Relaxed structures from a DFT study of the asymmetric 52.2° grain boundary (5 -11 3)/(-5 -9 7) (Σ31) in fluorite NiSi2

They can include metastable forms and reference structures, such as a clean host or a free molecule. Learned potentials proposed many of the starting structures, and made any amorphous part.

A form of the boundary (73 Ni and 146 Si atoms), relaxed in r2SCAN:
219
Lattice="6.5966 0 -0.0075 1.0994 13.6878 -0.0006 0.0918 1.9557 32.4022" pbc="T T T"
Ni 0 0 0
Si 5.516 4.294 0.052
Si 3.292 12.989 0.325
Ni 1.109 3.582 0.4
Si 6.594 7.961 0.521
Si 3.305 2.884 0.701
Ni 2.185 7.256 0.881
Si 1.072 11.597 1.024
Si 4.386 6.533 1.157
Si 1.09 1.489 1.412
Ni 3.265 10.906 1.355
Si 5.468 10.208 1.645
Ni 3.289 0.799 1.725
Si 2.203 5.111 1.789
Ni 4.396 4.388 2.06
Si 6.579 13.781 2.061
Si 3.247 8.774 2.287
Si 6.583 3.691 2.439
Ni 5.462 8.073 2.524
Si 4.358 12.396 2.765
Si 1.061 7.357 2.926
Si 4.381 2.316 3.13
Ni 6.549 11.697 3.091
Ni 6.568 1.584 3.428
Si 5.486 5.918 3.436
Si 2.145 11 3.412
Si 2.158 0.872 3.785
Ni 1.074 5.23 3.784
Si 6.524 9.545 3.998
Si 3.26 4.505 4.126
Ni 2.106 8.876 4.33
Si 4.302 8.132 4.548
Si 1.053 13.184 4.561
Si 1.067 3.116 4.802
Ni 3.259 12.484 4.809
Ni 3.227 2.405 5.108
Si 5.446 11.762 5.162
Si 2.19 6.708 5.307
Ni 4.38 6.01 5.381
Si 5.406 1.606 5.498
Si 6.588 5.343 5.84
Si 3.165 10.386 5.775
Ni 5.38 9.585 5.986
Si 4.327 13.872 6.334
Si 1.019 8.92 6.433
Ni 6.557 13.233 6.589
Si 4.127 4.241 6.85
Si 5.432 7.429 6.8
Si 6.372 3.214 6.965
Si 2.169 12.689 7.103
Si 2.604 2.255 7.257
Ni 1.054 6.789 7.265
Si 6.491 11.081 7.454
Ni 2.088 10.474 7.816
Si 4.181 9.492 7.941
Ni 4.269 0.885 8.318
Si 2.132 4.885 8.342
Si 6.514 0.704 8.727
Ni 1.054 2.787 8.712
Si 5.557 6.601 8.957
Si 2.149 8.44 9.036
Ni 4.344 4.683 9.208
Si 3.352 2.605 9.513
Si 5.511 10.52 9.632
Ni 1.133 6.483 9.7
Si 2.347 12.183 9.723
Si 6.578 4.425 9.85
Ni 4.412 8.393 9.979
Si 3.318 6.361 10.317
Ni 1.15 10.2 10.287
Si 5.519 14.074 10.459
Si 6.617 8.229 10.671
Ni 4.407 12.086 10.847
Si 1.138 2.21 10.898
Si 3.297 10.062 11.129
Ni 1.165 13.855 11.136
Si 4.44 4.085 11.395
Si 6.653 11.878 11.47
Ni 3.336 2.063 11.768
Si 1.144 5.912 11.842
Si 3.316 13.722 11.966
Ni 6.641 3.88 12.15
Si 4.421 7.825 12.208
Si 5.549 1.828 12.364
Ni 3.354 5.769 12.593
Si 1.138 9.661 12.557
Si 2.238 3.732 12.889
Ni 6.625 7.63 12.951
Si 4.411 11.516 13.049
Si 5.55 5.58 13.302
Ni 3.31 9.476 13.41
Si 1.141 13.331 13.418
Si 2.22 7.448 13.731
Ni 6.624 11.309 13.765
Si 3.323 1.503 13.973
Si 5.517 9.295 14.133
Ni 3.302 13.174 14.28
Si 6.637 3.351 14.387
Ni 5.545 1.304 14.649
Si 2.207 11.145 14.567
Si 3.343 5.22 14.836
Si 5.523 12.977 14.965
Ni 2.237 3.196 15.17
Si 6.634 7.079 15.223
Si 1.125 1.164 15.464
Ni 5.551 5.039 15.569
Si 3.319 8.934 15.66
Si 4.451 2.999 15.862
Ni 2.227 6.897 16.003
Si 6.618 10.78 16.05
Si 1.133 4.865 16.352
Ni 5.524 8.748 16.399
Si 3.3 12.646 16.54
Si 4.432 6.712 16.742
Ni 2.2 10.606 16.833
Si 6.626 14.481 16.939
Si 1.117 8.566 17.179
Ni 5.514 12.449 17.232
Si 2.228 2.668 17.437
Si 4.408 10.425 17.566
Si 5.544 4.5 17.835
Ni 2.206 14.341 17.754
Si 1.114 12.294 18.015
Ni 4.449 2.471 18.122
Si 2.234 6.35 18.269
Si 4.428 14.142 18.429
Ni 1.127 4.336 18.637
Si 5.531 8.197 18.671
Si 6.61 2.314 18.985
Ni 4.441 6.169 18.993
Si 2.201 10.065 19.1
Si 3.34 4.129 19.353
Ni 1.126 8.015 19.451
Si 5.513 11.913 19.513
Si 6.613 5.984 19.845
Ni 4.398 9.876 19.809
Si 2.202 13.817 20.038
Si 3.33 7.821 20.194
Ni 1.11 11.765 20.252
Si 4.435 1.923 20.436
Si 6.607 9.733 20.56
Ni 4.416 13.582 20.634
Si 1.098 3.768 20.932
Si 3.311 11.56 21.007
Ni 6.586 1.79 21.267
Si 4.454 5.584 21.273
Si 6.613 13.435 21.504
Ni 3.344 3.56 21.555
Si 1.134 7.417 21.732
Si 2.232 1.571 21.944
Ni 6.601 5.445 22.116
Si 4.433 9.284 22.085
Ni 3.339 7.252 22.423
Si 1.174 11.22 22.552
Si 5.404 3.462 22.679
Ni 6.618 9.162 22.702
Si 2.24 5.125 22.77
Si 4.399 13.04 22.889
Ni 3.407 10.962 23.194
Si 5.602 7.205 23.366
Si 2.194 9.044 23.445
Ni 6.698 12.858 23.69
Si 1.237 14.941 23.675
Si 5.619 10.76 24.06
Ni 3.482 14.76 24.084
Si 3.57 6.153 24.461
Ni 5.663 5.171 24.586
Si 1.26 4.564 24.948
Ni 6.697 8.856 25.137
Si 5.147 13.39 25.146
Si 5.582 2.956 25.299
Si 1.379 12.431 25.437
Si 2.319 8.216 25.603
Si 3.624 11.404 25.552
Ni 1.194 2.412 25.814
Si 6.732 6.725 25.969
Si 3.424 1.773 26.068
Ni 2.372 6.06 26.416
Si 4.586 5.26 26.627
Si 1.163 10.302 26.562
Si 2.346 14.039 26.905
Ni 3.372 9.635 27.022
Si 5.561 8.938 27.095
Si 2.305 3.883 27.24
Ni 4.524 13.24 27.294
Ni 4.493 3.161 27.593
Si 6.684 12.529 27.6
Si 6.698 2.461 27.841
Si 3.449 7.513 27.854
Ni 5.645 6.769 28.072
Si 4.491 11.14 28.276
Si 1.228 6.1 28.404
Ni 6.677 10.415 28.619
Si 5.593 14.773 28.617
Si 5.606 4.645 28.99
Si 2.265 9.727 28.966
Ni 1.183 14.061 28.974
Ni 1.202 3.948 29.312
Si 3.37 13.329 29.272
Si 6.69 8.288 29.476
Si 3.393 3.249 29.638
Ni 2.289 7.572 29.878
Si 1.168 11.954 29.963
Si 4.504 6.871 30.115
Si 1.172 1.864 30.341
Ni 3.355 11.258 30.342
Si 5.548 10.534 30.613
Ni 4.462 14.847 30.677
Si 2.283 5.437 30.757
Ni 4.486 4.739 31.047
Si 6.661 14.156 30.99
Si 3.365 9.112 31.245
Si 6.68 4.048 31.378
Ni 5.566 8.389 31.521
Si 4.446 12.762 31.701
Si 1.157 7.684 31.881
Ni 6.643 12.063 32.002
Si 4.459 2.656 32.078
Si 2.235 11.352 32.35

A form of the boundary (75 Ni and 150 Si atoms), relaxed in r2SCAN:
225
Lattice="6.5966 0 -0.0006 1.0994 13.6878 -0.0031 -2.3127 1.7537 33.1784" pbc="T T T"
Ni 3.848 6.844 0
Si 2.769 11.158 0.017
Si 6.03 6.132 0.342
Ni 4.947 10.457 0.412
Si 2.75 1.116 0.558
Si 7.145 9.739 0.671
Ni 4.929 0.385 0.868
Si 3.834 4.728 1.025
Si 1.645 13.424 1.169
Ni 6.017 4.05 1.371
Si 4.943 8.352 1.381
Si 1.622 3.341 1.644
Ni 0.533 7.636 1.682
Si 6.018 11.968 1.816
Si 2.706 6.919 2.044
Ni 1.642 11.277 1.994
Si 6.028 1.911 2.317
Si 3.818 10.562 2.458
Ni 1.643 1.244 2.58
Si 0.5 5.553 2.798
Si 3.825 0.49 2.944
Ni 2.702 4.813 3.03
Si 1.627 9.182 3.013
Ni 3.792 8.46 3.364
Si 2.729 12.775 3.444
Si 4.934 4.109 3.487
Si 5.979 7.765 3.747
Ni 4.879 12.055 3.847
Si 7.087 11.374 4.045
Si 2.735 2.704 4.092
Ni 4.922 1.924 4.311
Si 3.807 6.355 4.385
Si 0.542 1.388 4.699
Ni 5.965 5.725 4.808
Si 4.92 9.937 4.886
Ni 0.519 9.305 4.95
Si 1.462 4.775 5.126
Ni 1.632 12.841 5.336
Si 2.659 8.6 5.411
Si 5.973 13.512 5.393
Si 3.796 12.124 5.958
Ni 1.775 2.722 6.204
Si 0.277 7.407 6.265
Si 4.052 2.378 6.389
Si 1.495 10.804 6.4
Si 2.559 6.42 6.469
Si 5.153 4.706 6.689
Ni 3.746 9.995 6.83
Si 1.432 0.488 6.942
Ni 7.034 12.727 7.415
Ni 4.706 13.724 7.424
Si 0.156 3.233 7.623
Si 4.82 7.993 7.793
Si 5.548 1.207 8.038
Si 2.781 3.761 8.191
Ni 3.797 5.855 8.199
Si 1.697 9.67 8.439
Si 4.983 11.588 8.455
Ni 0.484 7.701 8.606
Si 5.992 5.701 8.876
Ni 3.859 9.538 9.214
Si 2.699 7.489 9.346
Si 1.612 13.339 9.253
Si 3.734 1.519 9.532
Ni 0.506 11.355 9.575
Si 6.026 9.353 9.797
Ni 3.827 13.201 9.899
Si 0.475 3.4 9.978
Si 2.736 11.201 10.241
Ni -0.648 1.357 10.397
Si 3.794 5.296 10.393
Ni 2.689 3.245 10.627
Si 5.971 12.994 10.722
Si 0.505 7.146 10.833
Si 1.584 1.199 11.024
Ni 6.002 5.094 11.158
Si 3.82 8.975 11.354
Si 4.863 3.064 11.461
Ni 2.694 6.951 11.646
Si 0.499 10.821 11.769
Si 1.604 4.909 11.864
Ni 6.013 8.78 12.109
Si 3.812 12.659 12.152
Si 4.898 6.751 12.346
Ni 2.697 10.645 12.535
Si -0.63 0.813 12.611
Si 1.607 8.61 12.827
Si 2.684 2.69 12.934
Ni 5.984 12.473 13.004
Si 4.897 10.45 13.282
Ni 2.696 14.345 13.31
Si -0.615 4.54 13.41
Ni 4.863 2.519 13.747
Si 1.599 12.318 13.703
Si 2.685 6.402 13.883
Ni 1.588 4.355 14.141
Si 4.879 14.172 14.127
Si 5.995 8.247 14.354
Si 0.479 2.331 14.491
Ni 4.887 6.208 14.616
Si 2.704 10.104 14.789
Si 3.775 4.184 14.934
Ni 1.598 8.077 15.097
Si 6 11.952 15.243
Si 0.493 6.035 15.354
Ni 4.896 9.921 15.561
Si 2.707 13.81 15.603
Si 3.795 7.886 15.824
Si 4.879 1.981 16.024
Ni 1.614 11.781 15.974
Si 0.504 9.752 16.29
Si 1.58 3.829 16.43
Ni 4.894 13.639 16.415
Si 3.8 11.605 16.749
Ni 0.486 1.796 16.763
Si 4.876 5.682 16.888
Ni 3.767 3.653 17.204
Si 0.501 13.453 17.154
Si 1.586 7.548 17.354
Si 2.674 1.624 17.576
Ni 0.484 5.513 17.617
Si 4.887 9.399 17.825
Si -0.62 3.483 17.936
Ni 3.783 7.357 18.081
Si 1.605 11.25 18.244
Si 2.676 5.33 18.39
Ni 0.494 9.226 18.562
Si 4.902 13.103 18.687
Si -0.615 7.188 18.825
Ni 3.792 11.079 19.038
Si 0.501 1.263 19.052
Si 2.695 9.032 19.296
Ni 0.518 12.915 19.432
Si 3.781 3.116 19.476
Si 5.995 10.894 19.769
Ni 2.684 1.089 19.869
Si 0.484 4.985 19.897
Ni -0.604 2.961 20.174
Si 2.696 12.744 20.245
Si 3.774 6.824 20.351
Ni 2.684 4.789 20.643
Si 6.01 14.621 20.568
Si 0.482 8.683 20.833
Si 1.568 2.776 21.027
Ni -0.632 6.655 21.069
Si 3.776 10.525 21.315
Si 4.881 4.613 21.409
Ni 2.686 8.484 21.533
Si 0.518 12.371 21.718
Si 1.561 6.46 21.824
Ni -0.622 10.34 22.02
Si 3.797 14.235 22.155
Si 4.876 8.289 22.345
Si -0.591 2.44 22.457
Ni 2.691 12.19 22.551
Si 1.587 10.139 22.785
Ni 6.028 14.077 22.781
Si 2.644 4.233 22.937
Si 4.906 12.035 23.2
Ni 1.553 2.233 23.279
Si -0.645 6.081 23.381
Ni 4.874 4.079 23.603
Si 1.646 13.915 23.647
Si 2.682 7.945 23.833
Si 3.768 2.096 23.926
Ni 1.522 5.896 23.964
Si -0.612 9.733 24.303
Ni 4.896 7.733 24.573
Si 0.398 3.846 24.724
Si 3.683 5.764 24.74
Ni 1.583 9.58 24.979
Si 2.6 11.673 24.987
Si -0.168 14.227 25.14
Si 0.561 7.441 25.385
Si 5.225 12.201 25.555
Ni 0.674 1.71 25.755
Ni -1.654 2.707 25.763
Si 3.949 14.946 26.237
Ni 1.635 5.439 26.349
Si 0.228 10.728 26.49
Si 2.821 9.014 26.71
Si 3.885 4.63 26.779
Si 1.329 13.056 26.79
Si 5.103 8.027 26.913
Ni 3.605 12.713 26.975
Si 1.584 3.31 27.221
Si -0.592 1.923 27.786
Ni 3.749 2.593 27.843
Si 2.721 6.834 27.767
Si 3.918 10.659 28.053
Ni 4.862 6.13 28.228
Si 0.46 5.498 28.293
Ni -0.585 9.709 28.371
Si 4.839 14.046 28.48
Si 1.573 9.08 28.794
Ni 0.458 13.511 28.867
Si -1.707 4.06 29.133
Si 2.645 12.73 29.086
Ni 0.501 3.379 29.332
Si -0.599 7.67 29.432
Si 2.651 2.659 29.735
Si 0.446 11.326 29.692
Ni 1.588 6.975 29.815
Ni 2.678 10.622 30.148
Si 3.753 6.253 30.166
Si 1.555 14.944 30.235
Si 4.88 9.881 30.381
Ni 3.738 14.191 30.598
Si 1.562 4.872 30.721
Si -0.647 13.523 30.861
Si 2.674 8.515 31.134
Ni 3.738 4.157 31.185
Si -0.638 3.467 31.362
Ni 4.847 7.799 31.497
Si 3.759 12.093 31.535
Si 0.438 7.082 31.797
Ni -0.637 11.384 31.808
Si 3.736 2.01 32.01
Si 1.547 10.706 32.154
Ni 0.451 15.05 32.31
Si -1.765 5.695 32.507
Si 2.63 14.319 32.621
Ni 0.433 4.977 32.766
Si -0.65 9.302 32.836
Si 2.611 4.276 33.161

A form of the boundary (73 Ni and 146 Si atoms), relaxed in r2SCAN:
219
Lattice="6.5966 0 -0.0035 1.0994 13.6878 -0.0041 -0.0644 1.7379 32.3543" pbc="T T T"
Ni 0 0 0
Si 5.52 4.271 0.115
Si 3.295 12.995 0.303
Ni 1.106 3.572 0.398
Si 6.596 7.967 0.51
Si 3.298 2.88 0.737
Ni 2.193 7.285 0.838
Si 1.076 11.6 1.012
Si 4.372 6.509 1.174
Ni 3.268 10.905 1.313
Si 1.057 1.502 1.457
Si 5.465 10.21 1.629
Ni 3.262 0.801 1.739
Si 2.21 5.11 1.767
Ni 4.385 4.369 2.093
Si 6.557 13.765 2.058
Si 3.253 8.782 2.258
Si 6.609 3.666 2.528
Ni 5.452 8.072 2.498
Si 4.369 12.395 2.725
Si 1.068 7.391 2.882
Ni 6.561 11.666 3.09
Si 4.323 2.324 3.236
Ni 6.482 1.533 3.434
Si 5.515 5.89 3.423
Si 2.171 10.998 3.374
Ni 1.106 5.315 3.706
Si 2.113 0.98 3.821
Si 6.53 9.513 3.984
Si 3.201 4.461 4.148
Ni 2.134 8.881 4.313
Si 4.325 8.094 4.531
Si 1.091 13.181 4.541
Ni 3.309 12.456 4.749
Si 5.481 11.723 5.159
Ni 3.174 2.442 5.306
Si 2.214 6.682 5.253
Ni 4.439 5.981 5.357
Si 5.509 1.712 5.574
Si 6.702 5.198 5.792
Si 3.193 10.382 5.753
Ni 5.378 9.545 5.983
Si 4.484 13.946 6.006
Si 1.061 2.959 6.402
Si 1.041 8.924 6.41
Ni 6.603 13.18 6.594
Si 3.897 4.25 6.673
Si 5.498 7.363 6.748
Si 2.278 12.703 6.937
Ni 1.089 6.8 7.229
Si 6.481 11.026 7.459
Ni 2.186 1.078 7.629
Ni 2.1 10.513 7.793
Si 5.416 2.816 7.942
Si 4.149 9.415 7.916
Si 4.386 0.657 8.249
Si 2.02 4.794 8.177
Ni 0.93 2.783 8.73
Si 0.265 0.528 8.79
Si 5.472 6.515 8.894
Si 2.096 8.353 8.934
Ni 4.276 4.512 9.083
Si 3.115 2.51 9.372
Ni 1.066 6.357 9.636
Si 5.46 10.408 9.616
Si 2.343 12.001 9.735
Si 6.487 4.377 9.866
Ni 4.332 8.249 9.943
Si 3.242 6.211 10.251
Ni 1.094 10.059 10.26
Si 5.439 13.877 10.525
Si 6.551 8.097 10.628
Si 1.036 2.13 10.92
Ni 4.348 11.905 10.902
Si 3.234 9.893 11.131
Ni 1.107 13.739 11.129
Si 4.337 3.981 11.328
Si 6.614 11.736 11.461
Ni 3.262 1.941 11.655
Si 1.071 5.823 11.801
Si 3.253 13.582 11.955
Ni 6.531 3.798 12.127
Si 4.347 7.699 12.174
Si 5.47 1.732 12.34
Ni 3.271 5.648 12.547
Si 1.076 9.533 12.543
Si 2.151 3.611 12.835
Ni 6.546 7.516 12.921
Si 4.347 11.368 13.081
Si 5.455 5.477 13.278
Ni 3.241 9.333 13.41
Si 1.086 13.215 13.415
Si 2.142 7.318 13.704
Ni 6.574 11.195 13.76
Si 3.259 1.392 13.905
Si 5.454 9.178 14.114
Ni 3.251 13.062 14.27
Si 6.551 3.249 14.36
Ni 5.475 1.195 14.616
Si 2.155 11.027 14.552
Si 3.264 5.105 14.797
Si 5.465 12.866 14.963
Ni 2.158 3.073 15.113
Si 6.556 6.964 15.193
Si 1.054 1.044 15.442
Ni 5.463 4.93 15.545
Si 3.257 8.806 15.649
Si 4.369 2.884 15.826
Ni 2.147 6.775 15.974
Si 6.563 10.672 16.044
Si 1.051 4.745 16.31
Ni 5.468 8.643 16.38
Si 3.245 12.534 16.528
Si 4.357 6.611 16.705
Ni 2.151 10.488 16.81
Si 6.56 14.373 16.912
Si 1.059 8.453 17.161
Ni 5.456 12.344 17.242
Si 2.15 2.551 17.392
Si 4.351 10.313 17.558
Ni 2.139 14.222 17.739
Si 5.46 4.391 17.803
Si 1.063 12.168 17.995
Ni 4.364 2.355 18.085
Si 2.16 6.239 18.24
Si 4.356 14.025 18.45
Ni 1.04 4.222 18.595
Si 5.472 8.1 18.651
Si 6.528 2.202 18.94
Ni 4.374 6.084 18.945
Si 2.16 9.94 19.076
Si 3.268 4.05 19.274
Ni 1.068 7.901 19.434
Si 5.463 11.807 19.52
Si 6.539 5.885 19.812
Ni 4.344 9.769 19.807
Si 2.144 13.686 20.015
Si 3.268 7.718 20.181
Ni 1.084 11.62 20.228
Si 4.361 1.836 20.399
Si 6.543 9.594 20.554
Ni 4.353 13.476 20.7
Si 1.001 3.681 20.894
Si 3.278 11.437 21.027
Ni 6.508 1.679 21.226
Si 4.38 5.524 21.224
Si 6.578 13.288 21.434
Ni 3.266 3.512 21.453
Si 1.063 7.32 21.726
Si 2.175 1.54 21.83
Ni 6.52 5.358 22.095
Si 4.373 9.206 22.104
Ni 3.283 7.169 22.412
Si 1.127 11.041 22.488
Si 5.271 3.416 22.62
Si 2.155 5.009 22.739
Ni 6.549 9.06 22.718
Si 4.499 12.907 22.982
Ni 3.339 10.905 23.272
Si 5.518 7.064 23.421
Si 2.142 8.902 23.46
Ni 6.684 12.635 23.625
Si 7.35 14.889 23.565
Si 3.228 14.76 24.106
Si 5.595 10.623 24.178
Si 3.465 6.002 24.439
Si 2.199 12.601 24.412
Ni 5.515 4.905 24.561
Ni 5.428 14.339 24.726
Si 1.133 4.391 24.896
Ni 6.526 8.618 25.126
Si 5.336 2.714 25.418
Si 2.117 8.054 25.606
Si 3.717 11.167 25.682
Ni 1.011 2.237 25.761
Si 6.573 6.494 25.945
Si 6.553 12.459 25.953
Si 3.131 1.471 26.349
Ni 2.236 5.873 26.372
Si 4.421 5.036 26.602
Si 0.912 10.22 26.562
Si 2.106 13.705 26.781
Ni 3.176 9.436 26.998
Ni 4.44 12.975 27.048
Si 5.4 8.735 27.101
Si 2.134 3.694 27.195
Ni 4.306 2.961 27.606
Si 6.524 2.236 27.814
Si 3.29 7.323 27.824
Ni 5.481 6.536 28.042
Si 4.413 10.957 28.207
Si 1.085 5.904 28.371
Si 5.501 14.437 28.534
Ni 6.508 10.102 28.649
Si 2.099 9.527 28.931
Ni 1.132 13.884 28.92
Si 5.444 4.419 28.981
Si 3.292 13.093 29.119
Ni 1.053 3.751 29.265
Si 6.547 8.026 29.473
Si 3.246 3.022 29.63
Si 1.005 11.751 29.827
Ni 2.162 7.346 29.856
Si 4.362 6.635 30.097
Si 1.058 1.652 30.297
Ni 3.23 11.048 30.262
Si 5.404 10.307 30.588
Ni 4.353 14.616 30.616
Si 2.15 5.208 30.726
Si 6.558 13.915 30.898
Ni 4.346 4.512 31.042
Si 3.242 8.909 31.18
Si 6.539 3.817 31.343
Ni 5.421 8.132 31.517
Si 4.317 12.537 31.617
Si 1.018 7.451 31.845
Ni 6.508 11.845 31.957
Si 4.319 2.422 32.052
Si 2.094 11.147 32.239

A form of the boundary (70 Ni and 140 Si atoms), relaxed in r2SCAN:
210
Lattice="6.5966 0 -0.0012 1.0994 13.6878 -0.0063 2.1961 0.9555 31.0207" pbc="T T T"
Si 5.501 4.287 0.015
Ni 4.379 8.683 0.289
Si 3.298 13.004 0.379
Si 6.57 8.004 0.602
Si 3.311 2.896 0.683
Ni 5.472 12.295 0.719
Ni 5.496 2.178 0.991
Si 1.071 11.606 1.028
Si 4.377 6.518 1.151
Si 1.08 1.478 1.338
Ni 6.582 5.818 1.364
Si 5.455 10.19 1.735
Si 2.179 5.117 1.773
Ni 1.076 9.516 2.004
Si 5.465 0.129 2.117
Si 6.577 3.718 2.346
Si 3.261 8.765 2.361
Ni 2.164 13.086 2.394
Ni 2.153 3.022 2.671
Si 1.088 7.308 2.796
Si 4.378 12.378 2.846
Si 4.348 2.349 3.038
Ni 3.239 6.601 3.184
Si 5.446 5.912 3.398
Si 2.147 10.991 3.484
Si 2.162 0.932 3.731
Ni 4.342 10.204 3.804
Si 6.562 9.559 4.037
Ni 4.337 0.356 4.109
Si 3.287 4.472 4.224
Ni 5.486 3.843 4.297
Si 7.522 13.074 4.477
Si 1.037 3.131 4.736
Ni 6.594 7.375 4.694
Si 4.325 7.999 4.753
Si 2.137 6.61 5.297
Ni 7.638 10.996 5.525
Si 5.244 1.975 5.636
Si 6.465 5.327 5.751
Si 5.371 11.11 5.761
Si 0.912 0.989 5.856
Si 3.096 10.247 5.862
Si 4.758 13.313 6.115
Ni 2.112 4.492 6.169
Si 7.508 8.709 6.301
Ni 5.392 7.223 6.771
Ni 3.067 8.153 6.772
Si 3.208 2.551 7.191
Si 5.015 9.411 7.351
Ni 2.136 0.41 7.578
Si 2.057 12.024 7.594
Si 6.689 4.261 7.818
Si 3.384 6.122 7.874
Ni 5.468 2.302 7.993
Si 4.443 0.254 8.272
Ni 2.269 4.127 8.573
Si 6.623 7.954 8.569
Si 1.092 2.075 8.728
Si 3.201 9.847 8.831
Ni 5.527 5.969 8.955
Si 4.439 3.963 9.178
Si 6.613 11.787 9.164
Ni 2.234 7.811 9.253
Si 1.156 5.804 9.6
Ni 5.474 9.756 9.601
Si 3.298 13.562 9.765
Si 4.394 7.65 10.041
Ni 2.192 11.52 10.044
Si 5.514 1.744 10.213
Si 7.669 9.502 10.359
Ni 5.501 13.403 10.551
Si 2.234 3.564 10.72
Si 4.381 11.373 10.802
Ni 1.107 1.54 11.02
Si 5.514 5.433 11.136
Si 7.689 13.181 11.233
Ni 4.433 3.388 11.476
Si 2.214 7.277 11.496
Si 3.307 1.364 11.731
Ni 7.717 5.244 11.886
Si 5.471 9.157 11.878
Si 6.624 3.211 12.204
Ni 4.4 7.116 12.315
Si 2.184 10.985 12.303
Si 3.319 5.075 12.631
Ni 7.669 8.955 12.641
Si 5.486 12.837 12.785
Si 6.601 6.921 13.042
Ni 4.371 10.812 13.085
Si 1.097 0.999 13.255
Si 3.269 8.788 13.443
Ni 7.683 12.65 13.517
Si 4.42 2.851 13.72
Si 6.572 10.626 13.841
Ni 3.301 0.824 14.005
Si 7.721 4.706 14.141
Si 3.283 12.482 14.283
Ni 6.623 2.674 14.478
Si 4.409 6.573 14.561
Si 5.503 0.644 14.744
Ni 3.324 4.534 14.908
Si 7.68 8.425 14.932
Si 2.218 2.501 15.221
Ni 6.616 6.38 15.311
Si 4.367 10.281 15.361
Si 5.52 4.349 15.661
Ni 3.271 8.25 15.711
Si 7.668 12.128 15.8
Si 2.206 6.205 16.09
Ni 6.563 10.095 16.113
Si 4.384 13.985 16.277
Si 5.477 8.056 16.46
Ni 3.263 11.955 16.544
Si 6.604 2.148 16.739
Si 2.166 9.923 16.881
Ni 6.586 13.806 17.016
Si 3.315 4.004 17.181
Si 5.466 11.779 17.301
Ni 2.204 1.979 17.505
Si 6.618 5.842 17.578
Si 8.789 13.631 17.766
Ni 5.516 3.817 17.936
Si 3.285 7.709 17.979
Si 4.401 1.792 18.237
Ni 2.217 5.674 18.38
Si 6.568 9.555 18.391
Si 7.702 3.644 18.718
Ni 5.486 7.513 18.706
Si 3.263 11.419 18.817
Si 4.415 5.473 19.143
Ni 2.169 9.386 19.136
Si 6.579 13.266 19.29
Si 7.672 7.353 19.526
Ni 5.453 11.241 19.546
Si 2.198 1.449 19.789
Si 4.372 9.197 19.886
Ni 8.78 13.089 20.002
Si 5.506 3.256 20.22
Si 7.652 11.065 20.301
Ni 4.385 1.226 20.471
Si 2.218 5.128 20.663
Si 4.372 12.885 20.808
Ni 7.694 3.109 20.977
Si 5.493 6.979 20.981
Si 6.589 1.068 21.256
Ni 4.412 4.874 21.42
Si 8.731 8.826 21.421
Ni 7.653 6.819 21.768
Si 5.447 10.666 21.843
Si 3.273 2.843 21.858
Ni 4.359 8.66 22.067
Si 6.685 4.783 22.19
Si 8.794 12.554 22.294
Ni 7.618 10.503 22.449
Si 3.263 6.676 22.453
Si 5.443 14.376 22.75
Ni 4.418 12.328 23.029
Si 6.502 8.508 23.147
Si 3.198 10.368 23.203
Si 7.83 2.605 23.427
Ni 7.75 14.219 23.443
Si 4.871 5.219 23.671
Si 6.678 12.079 23.831
Ni 6.819 6.476 24.249
Ni 4.494 7.406 24.251
Si 2.378 5.92 24.72
Si 5.128 1.317 24.906
Ni 7.774 10.137 24.853
Si 6.791 4.383 25.159
Si 8.975 13.641 25.165
Si 4.515 3.519 25.261
Si 3.422 9.303 25.271
Si 4.642 12.655 25.385
Ni 2.248 3.633 25.496
Si 7.749 8.02 25.724
Si 5.561 6.631 26.268
Ni 3.293 7.254 26.328
Si 8.85 11.499 26.286
Si 2.364 1.555 26.545
Ni 4.401 10.787 26.724
Si 6.599 10.158 26.797
Ni 5.549 14.273 26.913
Si 3.324 5.07 26.984
Ni 5.544 4.426 27.218
Si 7.724 13.698 27.291
Si 7.739 3.638 27.538
Si 4.441 8.718 27.624
Ni 6.647 8.029 27.838
Si 5.539 12.28 27.984
Si 5.508 2.251 28.176
Si 8.798 7.322 28.226
Ni 7.733 11.608 28.35
Ni 7.722 1.544 28.628
Si 6.625 5.865 28.661
Si 3.309 10.912 28.675
Si 4.422 14.501 28.905
Ni 8.81 5.114 29.017
Si 7.707 9.513 29.249
Si 4.432 4.439 29.287
Ni 3.305 8.812 29.658
Si 8.807 13.152 29.684
Si 5.509 8.111 29.871
Si 8.815 3.023 29.993
Ni 4.391 12.451 30.03
Ni 4.415 2.334 30.302
Si 6.575 11.733 30.339
Si 3.316 6.626 30.419
Si 6.588 1.625 30.643
Ni 5.507 5.947 30.733
Si 4.385 10.343 31.006
